Relaxed surfaces of V2PO5 (I41/amd)

Miller indices refer to the conventional cell with roughly a = 5.4 Å, c = 12.4 Å. A slab's termination, or an adsorbate's site, needn't be the most stable one. Unless it was free, the lattice is the bulk crystal's, which may come from another functional.

A (001) slab (20 O, 4 P and 8 V atoms, net moment 18 μB), relaxed in r2SCAN with the first 12 atoms held:
32
Lattice="5.3907 0 0 0 5.3907 0 0 0 26.0771" pbc="T T F"
O 1.409 1.348 11.202
O 3.982 1.348 11.202
V 0 0 11.912
V 0 2.695 11.912
O 1.409 4.043 12.621
O 3.982 4.043 12.621
O 0 1.348 13.456
P 2.695 4.043 13.456
O 2.695 2.757 14.29
O 2.695 5.329 14.29
V 1.348 1.348 15
V 4.043 1.348 15
P 0 1.348 7.085
O 2.695 4.043 7.559
O 0 0.074 8.018
O 0 2.622 8.018
V 1.325 4.043 8.75
V 4.065 4.043 8.75
O 2.695 0.043 9.568
O 2.695 2.652 9.568
O 0 4.043 10.331
P 2.695 1.348 10.366
O 0 2.764 15.812
O 0 5.322 15.812
O 2.695 1.348 16.488
P 0 4.043 16.672
O 1.303 4.043 17.521
O 4.088 4.043 17.521
V 2.695 0.164 18.054
V 2.695 2.531 18.054
O 1.466 1.348 18.65
O 3.925 1.348 18.65

A (102) slab (60 O, 12 P and 24 V atoms, net moment 56 μB), relaxed in r2SCAN:
96
Lattice="5.3907 0 0 0 16.3953 0 0 0 26.7437" pbc="T T F"
O 5.284 2.496 7.697
O 2.736 2.551 7.708
O 4.053 4.641 7.689
V 4.89 6.252 7.997
O 1.409 12.944 8.057
P 4.043 15.742 8.105
P 4.024 3.179 8.206
O 4.175 7.836 8.198
V 1.334 1.404 8.379
V 4.078 9.876 8.41
O 4.063 11.729 8.486
O 1.231 5.915 8.747
O 4.037 14.277 8.824
O 5.359 16.349 8.855
O 2.735 16.37 8.853
V 0.038 12.889 9.312
V 2.677 12.912 9.257
O 2.645 9.321 9.733
O 4.041 3.182 9.765
O 0.09 9.372 9.776
O 1.403 11.449 10.122
O 1.346 1.69 10.335
P 1.366 5.776 10.273
V 4.087 7.894 10.329
V 1.355 16.022 10.298
P 1.387 9.949 10.372
O 1.366 14.021 10.369
O 2.7 6.397 10.719
O 1.352 4.323 10.759
O 0.138 6.491 10.892
O 4.055 12.584 10.889
V 2.719 2.851 11.314
V 5.372 2.851 11.311
O 1.385 9.564 11.847
O 2.754 15.69 11.83
O 5.341 15.693 11.828
O 4.046 1.396 11.94
O 4.052 4.037 12.309
V 4.047 6.082 12.3
O 4.035 8.135 12.346
P 4.04 12.262 12.382
V 1.347 14.278 12.414
P 4.047 16.315 12.369
O 4.055 10.759 12.704
O 1.351 2.497 12.851
O 2.737 12.84 12.954
O 5.307 12.878 12.998
V 0.014 9.302 13.36
V 2.71 9.309 13.383
O 2.611 5.733 13.745
O 0.041 5.771 13.79
O 4.047 16.113 13.892
O 1.36 7.852 14.039
V 4.042 4.333 14.33
P 1.352 2.296 14.375
P 1.345 6.348 14.361
O 1.34 10.476 14.398
V 1.352 12.529 14.443
O 1.357 14.574 14.434
O 1.351 0.82 14.804
O 0.059 2.921 14.914
O 2.645 2.918 14.916
O 4.081 9.047 14.896
V 0.024 15.76 15.43
V 2.677 15.76 15.432
O 1.36 6.026 15.855
O 2.833 12.12 15.852
O 0.004 12.214 16.024
O 4.047 14.288 15.985
O 4.041 0.526 16.409
V 4.05 2.589 16.446
O 4.061 4.59 16.375
P 4.083 8.662 16.372
V 1.391 10.716 16.415
P 4.061 12.835 16.471
O 4.099 7.161 16.622
O 2.786 9.238 16.968
O 5.34 9.29 17.011
O 1.345 15.429 16.978
V 2.733 5.722 17.432
V 5.373 5.699 17.486
O 0.04 2.241 17.891
O 2.664 2.262 17.888
O 1.341 4.334 17.92
O 3.927 12.696 17.997
O 1.367 6.882 18.257
V 1.382 8.734 18.333
V 4.029 0.811 18.365
O 1.479 10.775 18.545
P 1.329 15.432 18.538
P 1.347 2.869 18.638
O 4.105 5.667 18.687
V 2.194 12.359 18.747
O 0.041 16.059 19.035
O 2.588 16.115 19.047
O 1.358 13.97 19.054
